Relaxed structures: I4/m Nb5Se4(110) on I4/mmm Li2CN2(100)

4 cells of Nb5Se4(110) on 3 of Li2CN2(100), with [1-13] along [001]; the film is strained by +1.9% and −3.2% in the plane and +0.5% along its normal. The learned potential PET-MAD placed the film on the substrate, for up to three pairs of terminations. DFT then relaxed up to 6 Å on each side of the interface, with the rest of the substrate held and the rest of the film rigid, and the same atoms of each slab alone.

The interface (30 C, 60 Li, 60 N, 40 Nb and 32 Se atoms), relaxed in r2SCAN+rVV10:
222
Lattice="0 8.7267 0 -10.9056 0 0 0 0 44.8" pbc="T T F"
Li -10.901 2.379 7.207
Li -7.266 2.379 7.207
Li -3.631 2.379 7.207
N -9.083 3.13 7.201
N -5.448 3.13 7.201
N -1.813 3.13 7.201
C -9.085 4.357 7.192
C -5.449 4.357 7.192
C -1.814 4.357 7.192
N -9.085 5.584 7.201
N -5.449 5.584 7.201
N -1.814 5.584 7.201
Li -10.904 6.348 7.198
Li -7.269 6.348 7.198
Li -3.633 6.348 7.198
N -10.904 1.221 8.954
N -7.269 1.221 8.954
N -3.633 1.221 8.954
Li -9.086 2.181 8.974
Li -5.451 2.181 8.974
Li -1.816 2.181 8.974
Li -9.085 6.538 8.972
Li -5.45 6.538 8.972
Li -1.815 6.538 8.972
N -10.903 7.496 8.951
N -7.268 7.496 8.951
N -3.633 7.496 8.951
C -10.904 8.722 8.956
C -7.269 8.722 8.956
C -3.634 8.722 8.956
Li -10.903 2.185 10.786
Li -7.267 2.185 10.786
Li -3.632 2.185 10.786
N -9.085 3.135 10.799
N -5.45 3.135 10.799
N -1.815 3.135 10.799
C -9.087 4.361 10.798
C -5.452 4.361 10.798
C -1.817 4.361 10.798
N -9.088 5.586 10.801
N -5.453 5.586 10.801
N -1.818 5.586 10.801
Li -7.271 6.541 10.787
Li -3.636 6.541 10.787
Li -0.001 6.541 10.787
C -7.27 0 12.608
C -3.635 0 12.608
C 0 0 12.608
N -7.27 1.23 12.608
N -3.635 1.23 12.608
N 0 1.23 12.608
Li -9.088 2.182 12.608
Li -5.453 2.182 12.608
Li -1.818 2.182 12.608
Li -9.088 6.545 12.608
Li -5.453 6.545 12.608
Li -1.818 6.545 12.608
N -7.27 7.496 12.608
N -3.635 7.496 12.608
N 0 7.496 12.608
Li -7.27 2.182 14.426
Li -3.635 2.182 14.426
Li 0 2.182 14.426
N -9.088 3.133 14.426
N -5.453 3.133 14.426
N -1.818 3.133 14.426
C -9.088 4.363 14.426
C -5.453 4.363 14.426
C -1.818 4.363 14.426
N -9.088 5.594 14.426
N -5.453 5.594 14.426
N -1.818 5.594 14.426
Li -7.27 6.545 14.426
Li -3.635 6.545 14.426
Li 0 6.545 14.426
C -7.27 0 16.244
C -3.635 0 16.244
C 0 0 16.244
N -7.27 1.23 16.244
N -3.635 1.23 16.244
N 0 1.23 16.244
Li -9.088 2.182 16.244
Li -5.453 2.182 16.244
Li -1.818 2.182 16.244
Li -9.088 6.545 16.244
Li -5.453 6.545 16.244
Li -1.818 6.545 16.244
N -7.27 7.496 16.244
N -3.635 7.496 16.244
N 0 7.496 16.244
Li -7.27 2.182 18.061
Li -3.635 2.182 18.061
Li 0 2.182 18.061
N -9.088 3.133 18.061
N -5.453 3.133 18.061
N -1.818 3.133 18.061
C -9.088 4.363 18.061
C -5.453 4.363 18.061
C -1.818 4.363 18.061
N -9.088 5.594 18.061
N -5.453 5.594 18.061
N -1.818 5.594 18.061
Li -7.27 6.545 18.061
Li -3.635 6.545 18.061
Li 0 6.545 18.061
N -7.203 1.218 19.826
Li -1.875 6.6 19.819
N -0.016 7.455 19.839
N -3.678 7.594 19.779
C -3.651 0.092 19.877
N -10.883 1.182 19.859
Li -9.058 2.112 19.857
Li -1.779 2.186 19.883
Li -5.412 2.258 19.91
Li -9.099 6.508 19.878
Li -5.485 6.593 19.905
C -10.902 8.68 19.85
C -7.261 8.72 19.892
N -3.621 1.316 19.971
N -7.32 7.492 19.956
Li -0.092 6.371 21.535
Li -7.173 2.202 21.612
C -1.806 4.389 21.64
N -9.178 5.421 21.637
N -1.982 5.601 21.622
Li -3.606 6.739 21.598
Li -10.846 2.067 21.675
N -1.628 3.172 21.659
C -9.111 4.197 21.692
Li -3.55 2.41 21.786
N -9.041 2.973 21.751
N -5.438 3.311 21.79
C -5.438 4.541 21.841
Li -7.421 6.463 21.804
N -5.444 5.775 21.875
N -7.065 0.913 23.046
N -3.438 8.096 23.055
N -0.121 7.378 23.175
Li -5.288 7.24 23.277
C -7.455 8.527 23.348
C -3.383 0.526 23.438
Li -8.981 1.851 23.448
Li -1.971 6.726 23.439
C -0.061 8.562 23.39
Li -1.497 2.348 23.486
Li -9.436 6.269 23.51
N -10.895 1.054 23.641
Li -5.438 2.077 23.606
N -7.817 7.39 23.695
N -3.374 1.72 23.796
Se -0.162 3.699 25.423
Se -5.46 7.994 25.642
Se -3.018 5.504 25.676
Se -8.405 1.273 25.916
Nb -0.157 1.05 26.032
Nb -2.643 2.848 26.055
Nb -7.971 7.331 26.058
Nb -5.614 5.404 26.183
Se -5.295 2.655 26.518
Se -10.671 7.055 26.497
Se -8.078 4.797 26.6
Se -2.557 0.344 26.676
Nb -9.608 2.966 27.632
Nb -1.082 4.93 27.602
Nb -6.552 0.558 27.709
Nb -4.077 7.261 27.728
Nb -3.876 4.378 28.134
Nb -9.363 0.054 28.17
Nb -1.238 2.192 28.289
Nb -6.685 6.551 28.333
Nb -6.54 3.76 28.65
Nb -3.927 1.597 28.664
Nb -9.404 5.98 28.656
Nb -1.092 8.093 28.669
Se -7.999 1.838 29.668
Se -2.514 6.149 29.669
Se -10.71 4.037 29.792
Se -5.228 8.386 29.847
Nb -10.483 1.447 30.489
Nb -2.303 3.629 30.489
Nb -5.03 5.811 30.489
Nb -7.756 7.992 30.489
Se -2.183 0.945 30.617
Se -4.909 3.126 30.617
Se -7.635 5.308 30.617
Se -10.362 7.489 30.617
Se -7.073 0.149 32.855
Se -9.799 2.33 32.855
Se -1.62 4.512 32.855
Se -4.347 6.694 32.855
Nb -1.497 1.827 32.986
Nb -4.223 4.009 32.986
Nb -6.95 6.191 32.986
Nb -9.676 8.372 32.986
Se -4.015 1.441 33.633
Se -6.742 3.623 33.633
Se -9.468 5.805 33.633
Se -1.289 7.986 33.633
Nb -8.073 1.709 34.79
Nb -10.8 3.891 34.79
Nb -2.621 6.073 34.79
Nb -5.347 8.254 34.79
Nb -10.793 1.048 35.217
Nb -2.614 3.229 35.217
Nb -5.34 5.411 35.217
Nb -8.066 7.593 35.217
Nb -2.589 0.401 35.686
Nb -5.316 2.582 35.686
Nb -8.042 4.764 35.686
Nb -10.768 6.946 35.686
Se -6.629 0.695 36.879
Se -9.356 2.877 36.879
Se -1.176 5.058 36.879
Se -3.903 7.24 36.879
Nb -9.166 0.288 37.23
Nb -0.987 2.47 37.23
Nb -3.714 4.651 37.23
Nb -6.44 6.833 37.23
Se -3.555 2.021 37.667
Se -6.282 4.202 37.667
Se -9.008 6.384 37.667
Se -0.829 8.566 37.667

The strained slab of I4/m Nb5Se4(110) alone (40 Nb and 32 Se atoms), relaxed in r2SCAN+rVV10:
72
Lattice="0 8.7267 0 -10.9056 0 0 0 0 25.6" pbc="T T F"
Se -0.087 3.572 6.663
Se -5.54 7.935 6.664
Se -8.418 1.201 6.995
Se -2.966 5.565 6.995
Nb -0.128 1.023 7.397
Nb -2.534 2.945 7.409
Nb -5.58 5.386 7.397
Nb -7.987 7.308 7.409
Se -5.231 2.65 7.746
Se -10.684 7.013 7.746
Se -2.586 0.386 7.865
Se -8.039 4.75 7.865
Nb -6.514 0.509 8.841
Nb -1.062 4.872 8.841
Nb -9.565 2.909 8.878
Nb -4.112 7.272 8.878
Nb -9.334 0.03 9.396
Nb -3.881 4.393 9.396
Nb -1.217 2.148 9.567
Nb -6.67 6.511 9.567
Nb -3.937 1.605 9.901
Nb -6.514 3.717 9.886
Nb -9.389 5.968 9.901
Nb -1.061 8.081 9.886
Se -7.968 1.794 10.888
Se -2.515 6.157 10.888
Se -10.687 4.006 11.034
Se -5.234 8.369 11.034
Nb -10.467 1.435 11.735
Nb -2.288 3.617 11.735
Nb -5.014 5.798 11.735
Nb -7.74 7.98 11.735
Se -2.167 0.932 11.864
Se -4.893 3.114 11.864
Se -7.62 5.296 11.864
Se -10.346 7.477 11.864
Se -7.057 0.136 14.101
Se -9.784 2.318 14.101
Se -1.604 4.5 14.101
Se -4.331 6.681 14.101
Nb -1.481 1.815 14.232
Nb -4.207 3.997 14.232
Nb -6.934 6.178 14.232
Nb -9.66 8.36 14.232
Se -3.999 1.429 14.879
Se -6.726 3.611 14.879
Se -9.452 5.792 14.879
Se -1.273 7.974 14.879
Nb -8.058 1.697 16.037
Nb -10.784 3.879 16.037
Nb -2.605 6.06 16.037
Nb -5.331 8.242 16.037
Nb -10.777 1.035 16.463
Nb -2.598 3.217 16.463
Nb -5.324 5.398 16.463
Nb -8.051 7.58 16.463
Nb -2.573 0.388 16.932
Nb -5.3 2.57 16.932
Nb -8.026 4.752 16.932
Nb -10.753 6.933 16.932
Se -6.613 0.683 18.125
Se -9.34 2.865 18.125
Se -1.161 5.046 18.125
Se -3.887 7.228 18.125
Nb -9.151 0.276 18.476
Nb -0.971 2.457 18.476
Nb -3.698 4.639 18.476
Nb -6.424 6.821 18.476
Se -3.54 2.008 18.913
Se -6.266 4.19 18.913
Se -8.992 6.372 18.913
Se -0.813 8.553 18.913
